Relaxed structures from a DFT study of interstitial O in a stack of monoclinic HfO2(010) between Mo(110) electrodes

They can include metastable forms and reference structures, such as a clean host or a free molecule. Learned potentials proposed many of the starting structures, and made any amorphous part.

A periodic cell (Hf56Mo75O113), relaxed in r2SCAN:
244
Lattice="10.59 0 0 -1.6816 10.0883 0 0.6864 0.2743 29.7696" pbc="T T T"
Mo 9.149 2.911 0.045
Mo 1.24 3.614 0.003
Mo 6.818 7.636 0.006
Mo 1.715 8.918 0.039
Mo 6.7 5.044 0.136
Mo 1.42 6.326 0.075
Mo 9.008 0.216 0.162
Mo 4.953 0.602 2.126
Mo 2.496 2.621 2.14
Mo 5.178 3.276 2.131
Mo 2.781 5.356 2.059
Mo 3.02 8.009 2.133
Mo 7.611 1.248 2.157
Mo -0.199 1.934 2.216
Mo 7.913 3.963 2.162
Mo -0.029 4.627 2.168
Mo 5.419 5.957 2.164
Mo 8.163 6.698 2.198
Mo 0.263 7.291 2.163
Mo 5.705 8.664 2.162
Mo 8.443 9.362 2.205
Mo 0.538 10.013 2.178
Mo 1.445 3.739 4.19
Mo 8.84 0.221 4.435
Mo 0.987 0.914 4.401
Mo 3.717 1.595 4.36
Mo 6.403 2.272 4.367
Mo 9.026 2.937 4.385
Mo 3.983 4.3 4.354
Mo 6.658 4.969 4.393
Mo 9.365 5.645 4.391
Mo 1.498 6.317 4.358
Mo 4.22 6.976 4.37
Mo 6.932 7.637 4.381
Mo -0.952 8.344 4.429
Mo 1.758 8.995 4.362
Mo 4.466 9.654 4.386
O 0.198 2.846 5.42
Mo 2.957 7.946 6.532
Mo 4.932 0.536 6.57
Mo 7.611 1.237 6.59
Mo 2.573 2.593 6.622
Mo 5.173 3.268 6.593
Mo -0.019 4.633 6.619
Mo 2.712 5.279 6.567
Mo 5.449 5.969 6.613
Mo 0.266 7.296 6.608
Mo 5.668 8.627 6.65
Mo 0.544 10.008 6.639
Mo 7.846 3.946 6.653
Mo 8.114 6.609 6.666
Mo 8.386 9.264 6.686
Mo 10.289 1.723 6.949
Mo 6.342 2.222 8.69
Mo 4.005 7.003 8.666
Mo 1.75 8.918 8.694
Mo 1.145 0.89 8.814
Mo 3.804 1.665 8.847
Mo 9.066 2.837 8.813
Mo 1.399 3.522 8.761
Mo 3.911 4.338 8.827
Mo 9.483 5.571 8.76
Mo -0.951 8.274 8.822
Mo 4.514 9.682 8.802
Mo 8.657 0.123 8.904
Mo 6.461 5.004 8.881
Mo 1.4 6.165 8.927
Mo 7.01 7.588 8.93
O 3.459 8.533 10.285
O 6.823 3.459 10.38
O 9.444 4.207 10.404
O 0.433 9.171 10.38
O 9.044 1.451 10.554
O 6.714 6.252 10.688
O 3.571 1.427 10.848
O 1.453 6.447 10.976
Hf 0.014 2.636 11.341
Hf 5.03 7.417 11.264
Hf 5.224 2.538 11.41
Hf -0.307 7.397 11.399
Hf 2.666 4.923 11.615
Hf 7.902 4.757 11.725
Hf 2.107 9.722 11.731
Hf 7.444 9.882 11.813
O 5.531 0.741 12.302
O 0.264 0.825 12.295
O 4.421 5.859 12.333
O 9.641 5.84 12.453
O 1.343 3.539 12.641
O 6.031 8.515 12.689
O 3.97 3.459 12.822
O 8.667 8.46 12.802
O 9.266 3.395 12.874
O 6.597 3.469 12.859
O 0.737 8.464 12.851
O 3.359 8.423 12.953
O 8.126 0.833 13.246
O 2.889 0.775 13.303
O 7.145 5.872 13.289
O 1.955 5.816 13.407
Hf 0.144 4.857 13.914
Hf 5.387 4.862 13.912
Hf 4.692 9.834 13.888
Hf -0.555 9.851 13.883
Hf 2.757 2.55 14.306
Hf 8.025 2.579 14.342
Hf 7.29 7.604 14.322
Hf 2.012 7.598 14.366
O 0.986 1.544 14.894
O 6.274 1.514 14.946
O 5.428 6.634 14.932
O 0.145 6.6 14.964
O 8.693 9.008 15.34
O 1.519 3.942 15.441
O 4.163 3.961 15.363
O 9.465 3.973 15.373
O 3.402 9.024 15.423
O 6.057 9.001 15.414
O 6.799 3.975 15.472
O 0.74 9.007 15.469
O 8.942 1.544 15.85
O 3.633 1.558 15.866
O 2.816 6.59 15.932
O 8.104 6.583 15.86
Hf 0.121 2.576 16.469
Hf 5.411 2.572 16.486
Hf -0.701 7.626 16.495
Hf 4.596 7.617 16.512
Hf 2.831 4.813 16.927
Hf 8.126 4.825 16.924
Hf 2.016 9.877 16.926
Hf 7.31 9.878 16.904
O 10.764 0.816 17.52
O 4.622 5.846 17.546
O 5.452 0.834 17.565
O 9.899 5.865 17.553
O 1.414 3.438 17.951
O 4.065 3.437 18.049
O 6.711 3.434 17.966
O 9.362 3.432 18.023
O 0.589 8.483 17.967
O 5.88 8.491 17.951
O 8.521 8.486 18.025
O 3.236 8.489 18.067
O 8.103 0.816 18.436
O 7.253 5.867 18.447
O 2.814 0.82 18.456
O 1.975 5.858 18.466
Hf 0.197 4.836 19.073
Hf 5.491 4.831 19.084
Hf -0.64 9.881 19.068
Hf 4.652 9.878 19.084
Hf 2.778 2.575 19.517
Hf 8.079 2.574 19.5
Hf 1.937 7.617 19.52
Hf 7.229 7.619 19.504
O 1.012 1.547 20.12
O 0.166 6.593 20.133
O 5.454 6.591 20.141
O 6.315 1.538 20.153
O 9.496 3.972 20.523
O 8.652 9.007 20.519
O 1.563 3.974 20.632
O 4.208 3.972 20.565
O 6.856 3.969 20.628
O 0.708 9.014 20.633
O 3.361 9.014 20.565
O 6.003 9.002 20.638
O 8.97 1.539 21.01
O 8.101 6.584 21.033
O 3.655 1.556 21.057
O 2.809 6.589 21.066
Hf 0.145 2.594 21.656
Hf 5.443 2.586 21.67
Hf -0.725 7.63 21.659
Hf 4.577 7.611 21.688
Hf 2.866 4.839 22.122
Hf 8.144 4.831 22.096
Hf 1.999 9.875 22.098
Hf 7.29 9.879 22.076
O 5.454 0.835 22.732
O 10.762 0.813 22.679
O 4.647 5.853 22.741
O 9.925 5.854 22.688
O 6.752 3.437 23.135
O 9.387 3.417 23.138
O 1.47 3.468 23.132
O 0.545 8.509 23.142
O 3.193 8.489 23.236
O 5.831 8.484 23.172
O 8.482 8.471 23.173
O 4.114 3.451 23.257
O 8.098 0.787 23.609
O 2.88 0.782 23.686
O 2.021 5.885 23.69
O 7.292 5.869 23.676
Hf 0.211 4.872 24.231
Hf -0.709 9.898 24.243
Hf 5.537 4.824 24.296
Hf 4.59 9.897 24.261
Hf 2.849 2.561 24.681
Hf 8.168 2.552 24.656
Hf 1.846 7.658 24.706
Hf 7.182 7.654 24.685
O 1.076 1.602 25.163
O 0.085 6.644 25.238
O 5.405 6.591 25.348
O 6.411 1.498 25.359
O 9.524 4.002 25.57
O 8.516 9.067 25.643
O 6.936 3.882 25.791
O 4.313 4.03 25.825
O 3.222 9.068 25.766
O 1.619 3.934 25.891
O 0.556 8.981 25.869
O 5.872 8.989 25.884
O 9.251 1.49 26.081
O 3.876 1.676 26.237
O 2.685 6.655 26.328
O 7.992 6.684 26.304
Hf 4.44 7.673 26.794
Hf 0.345 2.563 26.887
Hf 9.733 7.687 26.866
Hf 5.689 2.551 26.99
Hf 8.291 4.834 27.159
Hf 2.97 4.852 27.185
Hf 1.57 10.138 27.224
Hf 7.008 10.055 27.209
O 1.509 1.025 27.595
O 10.051 5.827 27.618
O 7.231 1.338 27.908
O 9.337 3.258 27.917
O 4.54 6.008 28.042
O 6.625 4.12 28.299
O 8.535 9.075 28.299
O 4.982 0.378 28.354
Mo 5.063 10.003 29.547
Mo 1.73 1.296 29.617
Mo 4.637 4.486 29.608
Mo 10.056 6.022 29.61
Mo 4.34 1.871 29.746
Mo 5.02 7.317 29.681
Mo -0.26 8.6 29.7
Mo 7.197 2.501 29.75

A periodic cell (Hf56Mo75O113), relaxed in r2SCAN:
244
Lattice="10.59 0 0 -1.6816 10.0883 0 0.6864 0.2743 29.7696" pbc="T T T"
Mo 1.236 3.588 0.019
Mo 6.81 7.617 0.008
Mo 1.702 8.893 0.049
Mo 9.147 2.899 0.052
Mo 6.684 5.013 0.145
Mo 1.404 6.309 0.096
Mo 9.01 0.206 0.16
Mo 4.966 0.573 2.112
Mo 5.176 3.261 2.139
Mo 2.731 5.291 2.143
Mo 3.016 7.971 2.144
Mo 7.622 1.236 2.157
Mo -0.2 1.92 2.234
Mo 2.465 2.595 2.173
Mo 7.913 3.954 2.173
Mo -0.027 4.605 2.187
Mo 5.396 5.933 2.169
Mo 8.152 6.68 2.191
Mo 0.257 7.269 2.181
Mo 5.704 8.646 2.155
Mo 8.447 9.346 2.198
Mo 0.549 9.985 2.167
Mo 3.742 1.565 4.342
Mo 1.252 3.593 4.344
Mo 8.869 0.246 4.405
Mo 1.004 0.896 4.385
Mo 6.43 2.252 4.363
Mo 9.101 2.948 4.396
Mo 3.98 4.265 4.355
Mo 6.647 4.966 4.394
Mo 9.355 5.643 4.402
Mo 1.474 6.295 4.361
Mo 4.215 6.956 4.379
Mo 6.923 7.643 4.374
Mo -0.969 8.327 4.425
Mo 1.778 8.963 4.355
Mo 4.482 9.647 4.381
O 1.298 3.685 6.453
Mo 2.963 7.92 6.536
Mo 5.011 0.483 6.579
Mo 7.678 1.257 6.574
Mo 10.33 1.915 6.647
Mo 2.789 2.419 6.589
Mo 5.232 3.251 6.599
Mo 7.845 3.971 6.631
Mo 2.726 5.275 6.572
Mo 5.43 5.976 6.605
Mo 0.255 7.345 6.618
Mo 5.687 8.647 6.637
Mo 8.394 9.342 6.636
Mo 0.577 9.992 6.603
Mo -0.288 4.789 6.691
Mo 8.04 6.689 6.693
Mo 1.088 0.942 8.655
Mo 6.372 2.235 8.698
Mo 4.008 7.004 8.659
Mo 1.78 8.937 8.727
Mo 8.776 0.213 8.816
Mo 9.127 2.851 8.76
Mo 1.457 3.598 8.792
Mo 3.925 4.319 8.835
Mo 9.402 5.656 8.815
Mo -0.94 8.362 8.823
Mo 4.552 9.684 8.779
Mo 3.867 1.611 8.866
Mo 6.453 5.048 8.899
Mo 6.992 7.644 8.93
Mo 1.397 6.197 8.955
O 3.482 8.534 10.265
O 6.801 3.49 10.38
O 9.41 4.209 10.38
O 0.478 9.145 10.398
O 9.048 1.491 10.533
O 6.717 6.279 10.693
O 3.561 1.446 10.871
O 1.438 6.459 10.99
Hf 0.055 2.665 11.279
Hf 5.025 7.42 11.281
Hf 5.22 2.546 11.419
Hf -0.329 7.424 11.42
Hf 2.636 4.91 11.605
Hf 7.905 4.747 11.735
Hf 2.107 9.733 11.732
Hf 7.463 9.92 11.779
O 5.549 0.742 12.288
O 0.281 0.841 12.269
O 4.421 5.845 12.313
O 9.643 5.842 12.45
O 1.34 3.537 12.657
O 6.043 8.534 12.667
O 3.969 3.463 12.826
O 8.674 8.477 12.785
O 9.271 3.402 12.861
O 6.599 3.469 12.864
O 3.372 8.418 12.939
O 0.741 8.474 12.863
O 8.143 0.839 13.237
O 2.899 0.78 13.311
O 7.143 5.879 13.286
O 1.958 5.814 13.409
Hf 0.143 4.855 13.911
Hf 5.385 4.869 13.909
Hf 4.702 9.839 13.879
Hf -0.554 9.869 13.875
Hf 2.758 2.559 14.307
Hf 8.037 2.582 14.334
Hf 7.295 7.615 14.311
Hf 2.015 7.598 14.361
O 6.282 1.516 14.938
O 0.986 1.552 14.893
O 5.424 6.646 14.917
O 0.148 6.604 14.961
O 8.697 9.012 15.33
O 1.521 3.948 15.447
O 4.167 3.966 15.364
O 9.468 3.974 15.37
O 3.406 9.027 15.413
O 6.063 9.007 15.406
O 6.803 3.98 15.468
O 0.742 9.012 15.47
O 8.947 1.547 15.849
O 3.638 1.564 15.867
O 2.818 6.594 15.934
O 8.105 6.59 15.852
Hf 0.125 2.58 16.471
Hf 5.419 2.573 16.48
Hf -0.696 7.63 16.488
Hf 4.599 7.62 16.506
Hf 2.836 4.816 16.927
Hf 8.129 4.83 16.918
Hf 2.02 9.879 16.921
Hf 7.315 9.881 16.9
O 10.769 0.817 17.518
O 4.63 5.849 17.541
O 9.904 5.868 17.549
O 5.461 0.835 17.559
O 5.885 8.493 17.946
O 1.419 3.439 17.955
O 4.071 3.44 18.048
O 6.716 3.435 17.963
O 9.366 3.435 18.02
O 0.594 8.483 17.966
O 8.525 8.488 18.021
O 3.24 8.492 18.063
O 8.109 0.816 18.434
O 7.258 5.869 18.444
O 2.821 0.821 18.455
O 1.98 5.859 18.467
Hf 0.201 4.839 19.07
Hf 5.496 4.831 19.081
Hf -0.634 9.881 19.065
Hf 4.657 9.878 19.08
Hf 2.784 2.575 19.516
Hf 8.085 2.575 19.497
Hf 1.942 7.619 19.518
Hf 7.235 7.62 19.501
O 1.018 1.547 20.119
O 0.171 6.594 20.132
O 5.459 6.591 20.138
O 6.32 1.538 20.15
O 9.502 3.972 20.522
O 8.659 9.006 20.517
O 1.568 3.974 20.633
O 4.214 3.971 20.566
O 6.861 3.969 20.626
O 0.714 9.014 20.634
O 3.367 9.013 20.563
O 6.009 9.002 20.637
O 8.975 1.539 21.009
O 8.107 6.583 21.031
O 3.661 1.556 21.058
O 2.814 6.588 21.067
Hf 0.151 2.593 21.653
Hf 5.45 2.584 21.668
Hf -0.72 7.629 21.657
Hf 4.583 7.609 21.686
Hf 2.873 4.838 22.121
Hf 8.15 4.83 22.093
Hf 2.006 9.873 22.098
Hf 7.296 9.878 22.073
O 5.461 0.832 22.733
O 10.768 0.811 22.678
O 4.653 5.852 22.742
O 9.93 5.853 22.689
O 6.759 3.434 23.133
O 9.393 3.416 23.137
O 1.476 3.465 23.133
O 0.552 8.505 23.143
O 3.199 8.487 23.238
O 5.836 8.481 23.173
O 8.488 8.47 23.171
O 4.12 3.449 23.261
O 8.105 0.782 23.61
O 2.886 0.779 23.687
O 2.028 5.881 23.691
O 7.296 5.866 23.674
Hf 0.217 4.869 24.229
Hf -0.703 9.894 24.24
Hf 5.543 4.819 24.296
Hf 4.596 9.892 24.263
Hf 8.175 2.548 24.653
Hf 2.855 2.558 24.682
Hf 1.855 7.654 24.708
Hf 7.188 7.65 24.684
O 1.082 1.596 25.164
O 0.093 6.638 25.242
O 6.421 1.493 25.361
O 5.413 6.584 25.353
O 9.533 3.996 25.569
O 8.525 9.062 25.642
O 6.943 3.88 25.784
O 4.319 4.026 25.833
O 3.233 9.057 25.771
O 1.626 3.927 25.895
O 0.565 8.977 25.869
O 5.878 8.98 25.888
O 9.254 1.485 26.085
O 3.887 1.668 26.237
O 2.693 6.647 26.331
O 8 6.679 26.304
Hf 4.451 7.658 26.801
Hf 0.352 2.556 26.888
Hf 9.739 7.681 26.864
Hf 5.699 2.55 26.99
Hf 2.974 4.846 27.192
Hf 8.299 4.826 27.156
Hf 7.011 10.049 27.209
Hf 1.576 10.134 27.224
O 1.52 1.021 27.597
O 10.053 5.823 27.625
O 7.228 1.316 27.911
O 9.349 3.254 27.919
O 4.545 5.988 28.052
O 6.65 4.099 28.288
O 8.533 9.056 28.3
O 4.973 0.352 28.372
Mo 1.722 1.28 29.625
Mo 4.591 4.476 29.649
Mo 10.063 6.01 29.616
Mo 5.055 9.987 29.556
Mo 7.186 2.492 29.747
Mo 4.999 7.29 29.702
Mo -0.272 8.582 29.7
Mo 4.354 1.875 29.757

A periodic cell (Hf56Mo75O113), relaxed in r2SCAN:
244
Lattice="10.59 0 0 -1.6816 10.0883 0 0.6864 0.2743 29.7696" pbc="T T T"
Mo 1.222 3.594 0.028
Mo 6.802 7.63 0.005
Mo 1.7 8.877 0.038
Mo 9.14 2.908 0.068
Mo 6.667 5.028 0.139
Mo 1.394 6.301 0.107
Mo 8.995 0.202 0.179
Mo 4.962 0.576 2.119
Mo 5.145 3.271 2.132
Mo 2.726 5.289 2.135
Mo 3.019 7.977 2.144
Mo 0.568 9.965 2.145
Mo 7.591 1.248 2.16
Mo -0.193 1.921 2.225
Mo 2.484 2.585 2.165
Mo 7.88 3.974 2.161
Mo -0.057 4.626 2.19
Mo 5.391 5.95 2.176
Mo 8.138 6.693 2.199
Mo 0.255 7.255 2.186
Mo 5.692 8.653 2.151
Mo 8.451 9.336 2.203
Mo 8.808 0.211 4.421
Mo 1.249 0.699 4.387
Mo 3.724 1.573 4.367
O -0.134 2.075 4.397
Mo 6.354 2.293 4.375
Mo 8.8 3.112 4.436
Mo 1.271 3.619 4.375
Mo 3.923 4.289 4.365
Mo 6.563 5.021 4.402
Mo 9.341 5.633 4.424
Mo 1.488 6.269 4.382
Mo 4.202 6.971 4.377
Mo 6.919 7.66 4.383
Mo -0.935 8.279 4.437
Mo 1.832 8.924 4.356
Mo 4.488 9.656 4.392
Mo 2.964 7.95 6.543
Mo 4.941 0.545 6.582
Mo 7.623 1.262 6.594
Mo 2.532 2.608 6.596
Mo 5.162 3.285 6.609
Mo -0.006 4.644 6.633
Mo 2.7 5.284 6.576
Mo 5.433 5.981 6.61
Mo 0.284 7.308 6.624
Mo 8.391 9.301 6.632
Mo 0.57 9.991 6.637
Mo 10.346 1.921 6.667
Mo 7.848 3.975 6.668
Mo 8.097 6.643 6.707
Mo 5.674 8.648 6.651
Mo 1.023 0.947 8.653
Mo 6.331 2.245 8.691
Mo 9.155 2.842 8.739
Mo 4.027 7.022 8.669
Mo 1.773 8.973 8.716
Mo 8.748 0.192 8.813
Mo 1.391 3.571 8.766
Mo 3.907 4.349 8.818
Mo 9.486 5.603 8.771
Mo -0.958 8.334 8.826
Mo 4.531 9.697 8.788
Mo 3.791 1.655 8.869
Mo 6.424 5.026 8.914
Mo 1.397 6.179 8.938
Mo 7.01 7.631 8.941
O 3.467 8.551 10.274
O 6.823 3.479 10.377
O 9.427 4.202 10.371
O 0.485 9.137 10.402
O 9.056 1.467 10.531
O 6.708 6.269 10.692
O 3.565 1.451 10.863
O 1.462 6.46 10.981
Hf 0.021 2.644 11.319
Hf 5.018 7.426 11.276
Hf 5.236 2.544 11.411
Hf -0.308 7.41 11.402
Hf 2.663 4.923 11.617
Hf 7.913 4.76 11.721
Hf 2.104 9.732 11.735
Hf 7.458 9.894 11.779
O 5.544 0.745 12.294
O 0.275 0.83 12.277
O 4.426 5.856 12.33
O 9.654 5.836 12.447
O 1.348 3.54 12.64
O 6.043 8.529 12.674
O 3.977 3.464 12.823
O 8.674 8.47 12.792
O 9.274 3.397 12.859
O 6.607 3.473 12.858
O 3.372 8.422 12.94
O 0.741 8.469 12.866
O 8.145 0.836 13.232
O 2.896 0.779 13.306
O 7.154 5.877 13.286
O 1.964 5.817 13.408
Hf 0.153 4.859 13.91
Hf 5.397 4.865 13.91
Hf 4.705 9.838 13.879
Hf -0.552 9.859 13.878
Hf 2.765 2.556 14.305
Hf 8.038 2.579 14.334
Hf 7.299 7.611 14.314
Hf 2.02 7.602 14.364
O 6.287 1.516 14.939
O 0.991 1.551 14.89
O 5.435 6.641 14.925
O 0.155 6.601 14.963
O 8.701 9.011 15.334
O 1.528 3.946 15.442
O 4.174 3.964 15.363
O 9.474 3.973 15.366
O 3.41 9.026 15.414
O 6.066 9.006 15.408
O 6.809 3.977 15.468
O 0.746 9.011 15.471
O 8.951 1.546 15.847
O 3.643 1.562 15.864
O 2.824 6.593 15.932
O 8.112 6.588 15.854
Hf 0.13 2.578 16.468
Hf 5.423 2.573 16.482
Hf -0.692 7.629 16.492
Hf 4.604 7.62 16.507
Hf 2.841 4.816 16.926
Hf 8.134 4.828 16.919
Hf 2.024 9.879 16.924
Hf 7.318 9.88 16.901
O 10.773 0.818 17.518
O 4.632 5.848 17.543
O 5.463 0.835 17.56
O 9.908 5.867 17.55
O 5.888 8.493 17.948
O 1.423 3.439 17.951
O 4.075 3.439 18.048
O 6.72 3.436 17.963
O 9.37 3.434 18.019
O 0.597 8.483 17.967
O 8.53 8.488 18.022
O 3.244 8.492 18.064
O 8.113 0.817 18.435
O 7.262 5.868 18.444
O 2.824 0.822 18.455
O 1.984 5.859 18.466
Hf 0.206 4.838 19.071
Hf 5.5 4.832 19.082
Hf -0.631 9.881 19.067
Hf 4.661 9.878 19.082
Hf 2.787 2.576 19.517
Hf 8.088 2.575 19.497
Hf 1.945 7.619 19.519
Hf 7.238 7.62 19.502
O 1.021 1.548 20.119
O 0.174 6.594 20.133
O 5.463 6.592 20.139
O 6.323 1.539 20.151
O 9.505 3.972 20.522
O 8.661 9.007 20.518
O 1.571 3.974 20.632
O 4.217 3.971 20.566
O 6.864 3.969 20.626
O 0.716 9.014 20.634
O 3.369 9.013 20.563
O 6.011 9.002 20.637
O 8.978 1.539 21.009
O 8.11 6.583 21.031
O 3.662 1.556 21.058
O 2.817 6.588 21.066
Hf 0.153 2.594 21.655
Hf 5.452 2.584 21.669
Hf -0.718 7.629 21.658
Hf 4.585 7.61 21.687
Hf 2.874 4.838 22.123
Hf 8.151 4.83 22.095
Hf 2.006 9.874 22.1
Hf 7.297 9.878 22.075
O 5.462 0.832 22.732
O 10.77 0.811 22.678
O 4.654 5.852 22.742
O 9.932 5.853 22.689
O 6.76 3.435 23.133
O 9.394 3.417 23.139
O 1.477 3.467 23.133
O 0.552 8.507 23.144
O 3.199 8.487 23.237
O 5.837 8.482 23.174
O 8.489 8.47 23.172
O 4.12 3.45 23.261
O 8.105 0.783 23.61
O 2.887 0.78 23.688
O 2.027 5.883 23.691
O 7.297 5.866 23.674
Hf 0.218 4.87 24.231
Hf -0.704 9.896 24.244
Hf 5.542 4.819 24.298
Hf 4.595 9.893 24.264
Hf 8.174 2.548 24.655
Hf 2.854 2.56 24.684
Hf 7.188 7.65 24.686
Hf 1.854 7.656 24.709
O 1.08 1.599 25.164
O 0.092 6.639 25.242
O 6.417 1.497 25.358
O 5.412 6.586 25.35
O 9.535 3.993 25.573
O 8.523 9.061 25.642
O 6.943 3.881 25.785
O 4.316 4.027 25.834
O 3.23 9.058 25.768
O 1.625 3.93 25.895
O 0.562 8.979 25.871
O 5.877 8.982 25.889
O 9.252 1.484 26.086
O 3.883 1.67 26.241
O 2.69 6.648 26.331
O 7.997 6.677 26.305
Hf 4.447 7.661 26.798
Hf 0.345 2.562 26.888
Hf 9.736 7.679 26.865
Hf 5.695 2.556 26.989
Hf 2.968 4.849 27.198
Hf 8.298 4.823 27.161
Hf 7.008 10.048 27.213
Hf 1.563 10.141 27.229
O 1.502 1.023 27.599
O 10.051 5.819 27.622
O 7.222 1.318 27.907
O 9.341 3.245 27.928
O 4.55 5.986 28.043
O 6.639 4.105 28.289
O 8.539 9.067 28.301
O 4.968 0.343 28.376
Mo 1.713 1.287 29.628
Mo 4.584 4.481 29.645
Mo 10.05 6.014 29.612
Mo 5.05 9.988 29.55
Mo 7.191 2.489 29.74
Mo 4.998 7.296 29.684
Mo -0.285 8.579 29.695
Mo 4.341 1.886 29.751
